Relaxed structures from a DFT study of Pt on Cu's site at the 1/2⟨110⟩ edge dislocation in Cu (Fm-3m)

They can include metastable forms and reference structures, such as a clean host or a free molecule. Learned potentials proposed many of the starting structures, and made any amorphous part.

The defect in the dipole's cell (Cu743Pt), relaxed in PBEsol with the first 506 atoms held:
744
Lattice="39.2928 0 0 0.0652 24.6673 2.1821 0 0 8.7284" pbc="T T T"
Cu 5.089 1.185 0.643
Cu 7.713 1.241 0.63
Cu 12.999 1.242 0.629
Cu 15.63 1.194 0.639
Cu 10.354 1.254 0.627
Cu 18.799 7.198 0.646
Cu 23.487 0.863 0.704
Cu 20.872 0.974 0.684
Cu 18.251 1.096 0.66
Cu 4.413 7.314 0.707
Cu 16.393 7.328 0.745
Cu 6.801 7.376 0.841
Cu 14.007 7.36 0.882
Cu 9.194 7.347 0.952
Cu 11.606 7.337 0.968
Cu 11.69 3.262 1.247
Cu 1.09 3.043 1.344
Cu 19.637 3.057 1.338
Cu 3.714 3.163 1.313
Cu 6.355 3.248 1.277
Cu 14.358 3.248 1.267
Cu 17.007 3.177 1.303
Cu 9.016 3.266 1.251
Cu 25.071 9.005 1.345
Cu 27.552 8.967 1.328
Cu 30.038 8.955 1.322
Cu 32.524 8.962 1.328
Cu 35.009 8.998 1.342
Cu 27.433 2.8 1.384
Cu 22.25 2.94 1.364
Cu 24.846 2.852 1.379
Cu 22.6 9.085 1.366
Cu 37.483 9.075 1.36
Cu 0.648 9.191 1.385
Cu 20.147 9.207 1.397
Cu 3.089 9.328 1.43
Cu 17.708 9.346 1.448
Cu 22.742 15.31 1.433
Cu 5.526 9.432 1.498
Cu 15.269 9.433 1.52
Cu 20.303 15.45 1.482
Cu 5.437 15.64 1.531
Cu 15.375 15.643 1.532
Cu 17.848 15.568 1.511
Cu 7.921 15.679 1.546
Cu 12.893 15.679 1.548
Cu 10.399 9.442 1.607
Cu 12.832 9.444 1.587
Cu 7.966 9.455 1.571
Cu 10.407 15.689 1.554
Cu 10.356 5.27 1.825
Cu 13.034 5.269 1.841
Cu 4.961 5.233 1.935
Cu 15.742 5.24 1.909
Cu 7.671 5.276 1.856
Cu 21.044 5.02 2.031
Cu 38.989 5.01 2.039
Cu 2.3 5.124 2.001
Cu 18.425 5.138 1.986
Cu 28.745 4.833 2.072
Cu 31.298 4.831 2.073
Cu 23.625 4.925 2.056
Cu 26.189 4.862 2.068
Cu 33.853 4.858 2.071
Cu 36.414 4.918 2.061
Cu 23.883 11.112 2.106
Cu 26.346 11.054 2.075
Cu 21.429 11.22 2.137
Cu 24.061 17.325 2.143
Cu 1.818 11.341 2.164
Cu 18.982 11.357 2.171
Cu 4.266 11.46 2.203
Cu 6.72 11.522 2.248
Cu 16.533 11.468 2.212
Cu 21.652 17.459 2.234
Cu 24.803 23.457 2.235
Cu 22.181 23.559 2.213
Cu 19.561 23.681 2.189
Cu 3.9 23.779 2.171
Cu 16.947 23.789 2.17
Cu 6.506 23.856 2.16
Cu 9.114 23.892 2.158
Cu 11.727 23.894 2.159
Cu 14.338 23.862 2.16
Cu 9.175 11.532 2.286
Cu 11.625 11.528 2.291
Cu 14.078 11.518 2.26
Cu 19.193 17.585 2.266
Cu 6.636 17.729 2.274
Cu 14.188 17.732 2.275
Cu 16.699 17.677 2.273
Cu 9.154 17.755 2.276
Cu 11.671 17.755 2.277
Cu 3.779 1.138 2.835
Cu 6.399 1.22 2.817
Cu 14.316 1.224 2.814
Cu 16.941 1.15 2.831
Cu 9.031 1.251 2.81
Cu 11.678 1.251 2.809
Cu 24.998 6.94 2.784
Cu 27.512 6.899 2.781
Cu 30.03 6.886 2.78
Cu 32.547 6.896 2.782
Cu 35.064 6.934 2.784
Cu 22.495 7.017 2.787
Cu 37.572 7.008 2.784
Cu 0.765 7.115 2.794
Cu 20.02 7.13 2.805
Cu 3.209 7.248 2.841
Cu 25.143 13.148 2.826
Cu 24.791 0.82 2.893
Cu 22.18 0.915 2.877
Cu 19.562 1.036 2.854
Cu 17.591 7.269 2.869
Cu 22.69 13.235 2.871
Cu 20.244 13.369 2.907
Cu 3.01 13.484 2.937
Cu 17.794 13.494 2.938
Cu 5.608 7.36 2.953
Cu 15.2 7.36 2.996
Cu 5.47 13.57 2.965
Cu 7.936 13.607 2.993
Cu 10.403 13.612 3.007
Cu 12.869 13.604 2.997
Cu 15.334 13.572 2.97
Cu 20.692 19.578 3.042
Cu 18.099 19.684 3.009
Cu 5.306 19.753 2.991
Cu 7.864 19.8 2.985
Cu 10.417 19.815 2.985
Cu 12.971 19.803 2.987
Cu 15.529 19.76 2.993
Cu 12.81 7.347 3.118
Cu 7.995 7.365 3.088
Cu 23.334 19.458 3.099
Cu 10.399 7.336 3.155
Cu 7.683 3.263 3.444
Cu 10.353 3.264 3.428
Cu 13.026 3.259 3.437
Cu 20.946 2.996 3.534
Cu 2.4 3.104 3.512
Cu 18.324 3.12 3.504
Cu 5.032 3.214 3.477
Cu 15.685 3.222 3.467
Cu 23.833 9.04 3.537
Cu 26.311 8.982 3.518
Cu 28.795 8.958 3.506
Cu 31.281 8.956 3.506
Cu 33.767 8.975 3.517
Cu 36.248 9.031 3.533
Cu 26.14 2.821 3.565
Cu 23.549 2.892 3.555
Cu 21.371 9.142 3.562
Cu 38.715 9.129 3.553
Cu 1.87 9.259 3.587
Cu 18.926 9.278 3.602
Cu 4.307 9.389 3.643
Cu 23.96 15.253 3.582
Cu 21.523 15.38 3.643
Cu 14.05 9.445 3.74
Cu 16.489 9.4 3.664
Cu 6.747 9.452 3.719
Cu 19.077 15.513 3.68
Cu 4.199 15.605 3.705
Cu 16.613 15.611 3.704
Cu 6.678 15.664 3.721
Cu 9.164 15.687 3.733
Cu 11.65 15.686 3.735
Cu 14.135 15.665 3.723
Cu 22.108 21.536 3.732
Cu 19.487 21.659 3.703
Cu 6.545 21.821 3.673
Cu 14.296 21.827 3.674
Cu 16.885 21.76 3.683
Cu 9.128 21.856 3.671
Cu 11.711 21.858 3.672
Cu 9.183 9.448 3.778
Cu 11.615 9.441 3.786
Cu 9.018 5.274 4.016
Cu 11.693 5.269 4.009
Cu 17.093 5.196 4.133
Cu 6.315 5.265 4.074
Cu 14.385 5.262 4.051
Cu 24.909 4.889 4.246
Cu 35.132 4.884 4.25
Cu 22.338 4.968 4.228
Cu 37.699 4.961 4.234
Cu 0.993 5.065 4.204
Cu 19.741 5.077 4.194
Cu 3.622 5.183 4.154
Cu 27.579 11.041 4.244
Cu 27.468 4.844 4.253
Cu 30.021 4.828 4.255
Cu 32.575 4.841 4.255
Cu 25.114 11.077 4.273
Cu 22.654 11.16 4.304
Cu 20.205 11.288 4.336
Cu 5.203 23.822 4.347
Cu 15.642 23.831 4.346
Cu 7.809 23.879 4.34
Cu 10.42 23.897 4.341
Cu 13.033 23.882 4.341
Cu 3.041 11.406 4.365
Cu 17.758 11.419 4.373
Cu 5.492 11.499 4.407
Cu 15.305 11.501 4.418
Cu 22.862 17.388 4.38
Cu 20.428 17.526 4.438
Cu 23.492 23.503 4.407
Cu 20.87 23.62 4.383
Cu 18.253 23.739 4.361
Cu 7.948 11.531 4.452
Cu 10.4 11.53 4.475
Cu 12.851 11.526 4.461
Cu 17.949 17.636 4.453
Cu 5.379 17.704 4.455
Cu 7.895 17.745 4.457
Cu 12.93 17.747 4.459
Cu 15.445 17.709 4.456
Cu 10.413 17.758 4.459
Cu 20.872 0.974 5.048
Cu 18.251 1.096 5.024
Cu 5.089 1.185 5.007
Cu 7.713 1.241 4.994
Cu 12.999 1.242 4.993
Cu 15.63 1.194 5.003
Cu 10.354 1.254 4.991
Cu 26.254 6.915 4.964
Cu 28.771 6.889 4.962
Cu 31.288 6.888 4.963
Cu 33.806 6.911 4.966
Cu 23.744 6.974 4.967
Cu 36.32 6.966 4.966
Cu 21.253 7.069 4.975
Cu 38.819 7.058 4.969
Cu 1.993 7.179 4.992
Cu 18.799 7.198 5.011
Cu 23.916 13.183 5.031
Cu 23.487 0.863 5.068
Cu 4.413 7.314 5.071
Cu 16.393 7.328 5.109
Cu 21.467 13.3 5.072
Cu 19.02 13.436 5.105
Cu 4.239 13.533 5.133
Cu 16.565 13.54 5.136
Cu 6.801 7.376 5.206
Cu 14.007 7.36 5.246
Cu 6.703 13.594 5.162
Cu 9.17 13.612 5.185
Cu 11.636 13.61 5.187
Cu 14.101 13.593 5.167
Cu 22.005 19.517 5.248
Cu 19.391 19.634 5.205
Cu 16.812 19.727 5.182
Cu 6.586 19.781 5.169
Cu 9.141 19.811 5.166
Cu 11.694 19.812 5.167
Cu 14.249 19.785 5.171
Cu 9.194 7.347 5.316
Cu 11.606 7.337 5.332
Cu 6.355 3.248 5.641
Cu 14.358 3.248 5.632
Cu 9.016 3.266 5.615
Cu 11.69 3.262 5.612
Cu 27.433 2.8 5.749
Cu 22.25 2.94 5.728
Cu 24.846 2.852 5.743
Cu 1.09 3.043 5.708
Cu 19.637 3.057 5.702
Cu 3.714 3.163 5.677
Cu 17.007 3.177 5.668
Cu 25.071 9.005 5.709
Cu 27.552 8.967 5.693
Cu 30.038 8.955 5.686
Cu 32.524 8.962 5.692
Cu 35.009 8.998 5.707
Cu 22.6 9.085 5.73
Cu 37.483 9.075 5.724
Cu 0.648 9.191 5.75
Cu 20.147 9.207 5.761
Cu 3.089 9.328 5.794
Cu 17.708 9.346 5.812
Cu 22.742 15.31 5.798
Cu 20.303 15.45 5.846
Cu 5.526 9.432 5.862
Cu 15.269 9.433 5.884
Cu 7.966 9.455 5.936
Cu 5.437 15.64 5.896
Cu 15.375 15.643 5.896
Cu 17.848 15.568 5.875
Cu 7.921 15.679 5.91
Cu 10.407 15.689 5.918
Cu 12.893 15.679 5.912
Cu 23.424 21.477 5.933
Cu 20.795 21.598 5.898
Cu 18.184 21.713 5.874
Cu 5.251 21.791 5.859
Cu 7.837 21.843 5.854
Cu 13.003 21.847 5.855
Cu 15.589 21.798 5.86
Cu 10.42 21.861 5.854
Cu 10.399 9.442 5.971
Cu 12.832 9.444 5.951
Cu 7.671 5.276 6.22
Cu 10.356 5.27 6.189
Cu 13.034 5.268 6.205
Cu 18.425 5.138 6.35
Cu 4.961 5.233 6.299
Cu 15.742 5.24 6.273
Cu 28.745 4.833 6.436
Cu 31.298 4.831 6.437
Cu 23.625 4.925 6.421
Cu 26.189 4.862 6.432
Cu 33.853 4.858 6.435
Cu 36.414 4.918 6.425
Cu 21.044 5.02 6.395
Cu 38.989 5.01 6.403
Cu 2.3 5.124 6.365
Cu 26.346 11.054 6.439
Cu 23.883 11.112 6.471
Cu 21.429 11.22 6.501
Cu 1.818 11.341 6.528
Cu 18.982 11.357 6.535
Cu 24.061 17.325 6.507
Cu 3.9 23.779 6.536
Cu 16.947 23.789 6.534
Cu 6.506 23.856 6.524
Cu 9.114 23.892 6.523
Cu 11.727 23.894 6.523
Cu 14.338 23.862 6.525
Cu 4.266 11.46 6.567
Cu 6.72 11.522 6.612
Cu 9.175 11.532 6.65
Cu 14.078 11.518 6.624
Cu 16.533 11.468 6.577
Cu 21.652 17.459 6.599
Cu 19.193 17.585 6.631
Cu 6.636 17.729 6.638
Cu 14.188 17.732 6.639
Cu 16.699 17.677 6.637
Cu 9.154 17.755 6.641
Cu 11.671 17.755 6.642
Cu 24.803 23.457 6.599
Cu 22.181 23.559 6.577
Cu 19.561 23.681 6.553
Cu 11.625 11.528 6.655
Cu 24.998 6.94 7.148
Cu 27.512 6.899 7.145
Cu 30.03 6.886 7.144
Cu 32.547 6.896 7.146
Cu 35.064 6.934 7.148
Cu 37.572 7.008 7.148
Cu 22.18 0.915 7.241
Cu 19.562 1.036 7.218
Cu 3.779 1.138 7.199
Cu 6.399 1.22 7.181
Cu 14.316 1.224 7.178
Cu 16.941 1.15 7.195
Cu 9.031 1.251 7.173
Cu 11.678 1.251 7.173
Cu 22.495 7.017 7.151
Cu 0.765 7.115 7.157
Cu 20.02 7.13 7.168
Cu 3.209 7.248 7.204
Cu 17.591 7.269 7.233
Cu 25.143 13.148 7.19
Cu 22.69 13.235 7.235
Cu 24.791 0.82 7.256
Cu 5.608 7.36 7.316
Cu 20.244 13.369 7.271
Cu 3.01 13.484 7.302
Cu 17.794 13.494 7.303
Cu 5.47 13.57 7.33
Cu 15.334 13.572 7.334
Cu 7.864 19.8 7.349
Cu 10.417 19.815 7.349
Cu 15.2 7.36 7.36
Cu 7.936 13.607 7.357
Cu 10.403 13.612 7.371
Cu 12.869 13.604 7.362
Cu 20.692 19.578 7.406
Cu 18.099 19.684 7.374
Cu 5.306 19.753 7.355
Cu 12.971 19.803 7.351
Cu 15.529 19.76 7.357
Cu 10.399 7.336 7.519
Cu 12.809 7.347 7.482
Cu 7.995 7.365 7.452
Cu 23.334 19.458 7.463
Cu 5.032 3.214 7.841
Cu 15.685 3.222 7.83
Cu 7.683 3.263 7.808
Cu 10.353 3.264 7.792
Cu 13.026 3.259 7.801
Cu 26.14 2.821 7.929
Cu 23.549 2.892 7.919
Cu 20.946 2.996 7.898
Cu 2.4 3.104 7.875
Cu 18.324 3.12 7.868
Cu 23.833 9.04 7.901
Cu 26.311 8.982 7.882
Cu 28.795 8.958 7.869
Cu 31.281 8.956 7.869
Cu 33.767 8.975 7.881
Cu 36.248 9.031 7.896
Cu 21.371 9.142 7.926
Cu 38.715 9.129 7.917
Cu 23.96 15.253 7.947
Cu 1.87 9.259 7.951
Cu 18.926 9.278 7.965
Cu 4.307 9.389 8.007
Cu 16.489 9.4 8.028
Cu 21.523 15.379 8.007
Cu 19.077 15.513 8.045
Cu 6.545 21.821 8.037
Cu 14.296 21.827 8.038
Cu 16.885 21.76 8.048
Cu 9.128 21.856 8.036
Cu 11.711 21.858 8.036
Cu 9.183 9.448 8.142
Cu 14.05 9.445 8.104
Cu 6.747 9.452 8.083
Cu 4.199 15.605 8.07
Cu 16.613 15.611 8.069
Cu 6.678 15.664 8.086
Cu 9.164 15.687 8.098
Cu 11.65 15.686 8.099
Cu 14.135 15.665 8.088
Cu 22.108 21.536 8.097
Cu 19.487 21.659 8.067
Cu 11.615 9.441 8.15
Cu 6.315 5.265 8.438
Cu 9.018 5.274 8.38
Cu 11.693 5.269 8.373
Cu 14.385 5.262 8.414
Cu 3.622 5.183 8.518
Cu 17.093 5.196 8.497
Cu 27.468 4.844 8.616
Cu 30.021 4.828 8.618
Cu 32.575 4.841 8.619
Cu 24.909 4.889 8.609
Cu 35.132 4.884 8.613
Cu 22.338 4.968 8.592
Cu 37.699 4.961 8.597
Cu 0.993 5.065 8.568
Cu 19.741 5.077 8.558
Cu 27.579 11.041 8.608
Cu 25.114 11.077 8.637
Cu 22.654 11.16 8.668
Cu 20.205 11.288 8.699
Cu 3.041 11.406 8.729
Cu 17.758 11.419 8.737
Cu 22.862 17.388 8.744
Cu 20.87 23.62 8.748
Cu 18.253 23.739 8.725
Cu 5.203 23.822 8.711
Cu 15.642 23.831 8.711
Cu 7.809 23.879 8.705
Cu 10.42 23.897 8.706
Cu 13.033 23.882 8.706
Cu 5.492 11.499 8.771
Cu 7.948 11.531 8.816
Cu 10.4 11.53 8.839
Cu 12.851 11.526 8.825
Cu 15.305 11.501 8.782
Cu 20.428 17.526 8.803
Cu 17.949 17.636 8.818
Cu 5.379 17.704 8.82
Cu 7.895 17.745 8.822
Cu 12.93 17.747 8.823
Cu 15.445 17.709 8.821
Cu 10.413 17.758 8.824
Cu 23.492 23.503 8.771
Cu 26.254 6.915 9.328
Cu 28.771 6.889 9.326
Cu 31.288 6.888 9.327
Cu 33.806 6.911 9.329
Cu 23.744 6.974 9.331
Cu 36.32 6.966 9.33
Cu 21.253 7.069 9.338
Cu 38.819 7.058 9.332
Cu 1.993 7.179 9.356
Cu 23.916 13.183 9.396
Cu 21.467 13.3 9.436
Cu 19.02 13.436 9.47
Cu 4.239 13.533 9.498
Cu 16.565 13.54 9.501
Cu 6.703 13.594 9.527
Cu 9.17 13.612 9.549
Cu 14.101 13.593 9.532
Cu 16.812 19.727 9.546
Cu 6.586 19.781 9.534
Cu 9.141 19.811 9.531
Cu 11.694 19.812 9.532
Cu 14.249 19.785 9.536
Cu 11.636 13.61 9.552
Cu 22.005 19.517 9.613
Cu 19.391 19.634 9.57
Cu 18.184 21.713 10.239
Cu 5.251 21.791 10.224
Cu 7.837 21.843 10.218
Cu 13.003 21.847 10.22
Cu 15.589 21.798 10.224
Cu 10.42 21.861 10.219
Cu 23.424 21.477 10.297
Cu 20.795 21.598 10.263
Cu 26.095 0.787 0.714
Cu 28.707 0.751 0.713
Cu 31.318 0.753 0.712
Cu 33.928 0.787 0.709
Cu 36.536 0.863 0.7
Cu 39.147 0.966 0.684
Cu 2.471 1.084 0.664
Cu 30.016 2.784 1.384
Cu 32.599 2.799 1.383
Cu 35.184 2.849 1.378
Cu 37.777 2.934 1.365
Cu 25.179 15.216 1.362
Cu 34.924 15.188 1.376
Cu 37.356 15.312 1.448
Cu 0.506 15.443 1.489
Cu 2.963 15.559 1.514
Cu 28.839 17.306 1.913
Cu 31.245 17.295 1.917
Cu 33.625 17.192 2.01
Cu 26.445 17.282 2.005
Cu 28.811 11.034 2.053
Cu 31.276 11.028 2.055
Cu 33.744 11.041 2.077
Cu 36.211 11.099 2.105
Cu 38.666 11.208 2.132
Cu 36.019 17.331 2.175
Cu 38.448 17.456 2.248
Cu 27.432 23.405 2.244
Cu 30.077 23.39 2.243
Cu 32.716 23.407 2.237
Cu 35.35 23.462 2.224
Cu 37.969 23.558 2.209
Cu 1.292 23.672 2.19
Cu 1.625 17.576 2.269
Cu 4.124 17.669 2.273
Cu 27.597 13.119 2.782
Cu 30.047 13.113 2.765
Cu 32.497 13.101 2.788
Cu 34.957 13.127 2.833
Cu 27.398 0.766 2.897
Cu 30.01 0.751 2.896
Cu 32.624 0.765 2.894
Cu 35.232 0.819 2.888
Cu 37.843 0.913 2.876
Cu 1.164 1.026 2.858
Cu 37.41 13.224 2.873
Cu 0.561 13.359 2.908
Cu 0.158 19.57 3.035
Cu 2.742 19.673 3.006
Cu 36.844 19.463 3.078
Cu 26.039 19.385 3.181
Cu 28.739 19.376 3.227
Cu 31.396 19.375 3.223
Pt 34.123 19.361 3.168
Cu 39.079 2.987 3.538
Cu 26.399 15.2 3.506
Cu 28.833 15.202 3.456
Cu 31.266 15.197 3.46
Cu 33.7 15.165 3.522
Cu 28.723 2.789 3.567
Cu 31.307 2.786 3.567
Cu 33.891 2.818 3.564
Cu 36.479 2.886 3.555
Cu 36.145 15.233 3.595
Cu 38.579 15.375 3.652
Cu 1.733 15.504 3.685
Cu 38.052 21.539 3.726
Cu 1.366 21.651 3.703
Cu 3.96 21.751 3.683
Cu 24.743 21.429 3.769
Cu 27.399 21.387 3.799
Cu 30.067 21.386 3.806
Cu 32.717 21.413 3.803
Cu 35.439 21.462 3.768
Cu 27.642 17.295 4.13
Cu 30.051 17.309 4.084
Cu 32.461 17.28 4.147
Cu 30.044 11.031 4.233
Cu 32.51 11.032 4.247
Cu 34.978 11.063 4.274
Cu 37.44 11.148 4.3
Cu 0.596 11.274 4.33
Cu 34.852 17.216 4.317
Cu 25.254 17.288 4.257
Cu 37.242 17.387 4.401
Cu 0.39 17.519 4.444
Cu 26.114 23.425 4.423
Cu 28.748 23.398 4.428
Cu 31.391 23.402 4.427
Cu 34.036 23.429 4.416
Cu 36.666 23.51 4.402
Cu 39.282 23.616 4.383
Cu 2.599 23.729 4.362
Cu 2.872 17.626 4.454
Cu 39.148 0.966 5.049
Cu 2.472 1.084 5.029
Cu 26.37 13.128 4.984
Cu 28.822 13.116 4.95
Cu 31.273 13.111 4.954
Cu 33.727 13.11 4.993
Cu 36.184 13.167 5.037
Cu 31.321 0.747 5.075
Cu 26.094 0.788 5.079
Cu 28.704 0.753 5.079
Cu 33.929 0.782 5.073
Cu 36.534 0.857 5.064
Cu 38.631 13.291 5.073
Cu 1.785 13.424 5.106
Cu 38.156 19.513 5.238
Cu 1.459 19.624 5.2
Cu 4.028 19.717 5.179
Cu 24.678 19.411 5.321
Cu 35.517 19.394 5.329
Cu 27.386 19.376 5.392
Cu 30.059 19.375 5.416
Cu 32.723 19.369 5.413
Cu 30.048 15.201 5.631
Cu 30.017 2.782 5.748
Cu 32.599 2.797 5.747
Cu 35.184 2.847 5.742
Cu 37.776 2.932 5.729
Cu 25.179 15.216 5.726
Cu 27.616 15.199 5.656
Cu 32.482 15.187 5.666
Cu 34.923 15.188 5.75
Cu 37.36 15.304 5.809
Cu 0.507 15.442 5.853
Cu 2.964 15.559 5.879
Cu 36.738 21.477 5.925
Cu 0.063 21.594 5.897
Cu 2.664 21.704 5.874
Cu 26.068 21.4 5.968
Cu 28.731 21.385 5.989
Cu 31.397 21.386 5.989
Cu 34.085 21.386 5.95
Cu 28.841 17.305 6.276
Cu 31.251 17.296 6.281
Cu 28.811 11.034 6.417
Cu 31.277 11.03 6.419
Cu 33.745 11.043 6.442
Cu 26.445 17.282 6.369
Cu 33.646 17.26 6.403
Cu 36.21 11.1 6.47
Cu 38.665 11.209 6.496
Cu 36.04 17.31 6.544
Cu 38.456 17.455 6.612
Cu 1.627 17.576 6.634
Cu 4.124 17.669 6.636
Cu 27.429 23.407 6.61
Cu 30.07 23.394 6.611
Cu 32.722 23.397 6.597
Cu 35.348 23.452 6.585
Cu 37.971 23.556 6.574
Cu 1.294 23.674 6.555
Cu 27.596 13.118 7.146
Cu 30.046 13.111 7.128
Cu 37.84 0.909 7.239
Cu 1.162 1.025 7.221
Cu 32.499 13.109 7.152
Cu 34.957 13.131 7.2
Cu 37.408 13.228 7.238
Cu 30.014 0.745 7.258
Cu 27.4 0.765 7.261
Cu 32.625 0.762 7.256
Cu 35.231 0.817 7.251
Cu 0.561 13.359 7.272
Cu 36.834 19.452 7.447
Cu 0.165 19.57 7.398
Cu 2.744 19.674 7.371
Cu 26.036 19.384 7.545
Cu 34.126 19.374 7.523
Cu 28.725 19.375 7.592
Cu 31.401 19.366 7.586
Cu 28.831 15.2 7.819
Cu 31.26 15.188 7.822
Cu 28.725 2.787 7.93
Cu 31.308 2.786 7.93
Cu 33.891 2.818 7.927
Cu 36.479 2.886 7.919
Cu 39.078 2.986 7.901
Cu 26.398 15.2 7.87
Cu 33.7 15.181 7.887
Cu 36.142 15.241 7.965
Cu 38.578 15.376 8.016
Cu 3.959 21.752 8.048
Cu 1.732 15.505 8.05
Cu 24.744 21.429 8.134
Cu 32.749 21.374 8.143
Cu 35.411 21.426 8.111
Cu 38.046 21.533 8.091
Cu 1.365 21.651 8.067
Cu 27.398 21.387 8.164
Cu 30.069 21.38 8.173
Cu 30.043 17.305 8.448
Cu 27.639 17.294 8.494
Cu 32.445 17.263 8.504
Cu 30.042 11.029 8.596
Cu 32.51 11.031 8.61
Cu 34.979 11.063 8.638
Cu 25.253 17.288 8.622
Cu 34.836 17.273 8.649
Cu 37.44 11.149 8.664
Cu 0.596 11.276 8.694
Cu 39.278 23.614 8.746
Cu 2.598 23.729 8.727
Cu 37.235 17.387 8.768
Cu 0.387 17.52 8.81
Cu 2.872 17.626 8.819
Cu 26.114 23.426 8.788
Cu 28.751 23.395 8.792
Cu 31.402 23.388 8.785
Cu 34.035 23.42 8.776
Cu 36.657 23.5 8.761
Cu 26.37 13.128 9.348
Cu 28.821 13.115 9.315
Cu 31.269 13.101 9.316
Cu 33.727 13.106 9.355
Cu 36.185 13.168 9.401
Cu 38.631 13.294 9.438
Cu 1.784 13.425 9.47
Cu 4.027 19.717 9.543
Cu 35.515 19.412 9.636
Cu 38.154 19.514 9.598
Cu 1.457 19.624 9.565
Cu 24.68 19.412 9.686
Cu 32.744 19.354 9.712
Cu 27.388 19.376 9.759
Cu 30.067 19.373 9.774
Cu 27.616 15.199 10.022
Cu 30.045 15.199 9.996
Cu 32.473 15.163 10.025
Cu 2.662 21.704 10.239
Cu 26.07 21.399 10.333
Cu 31.41 21.377 10.341
Cu 34.083 21.409 10.299
Cu 36.735 21.484 10.282
Cu 0.061 21.594 10.26
Cu 28.735 21.382 10.352
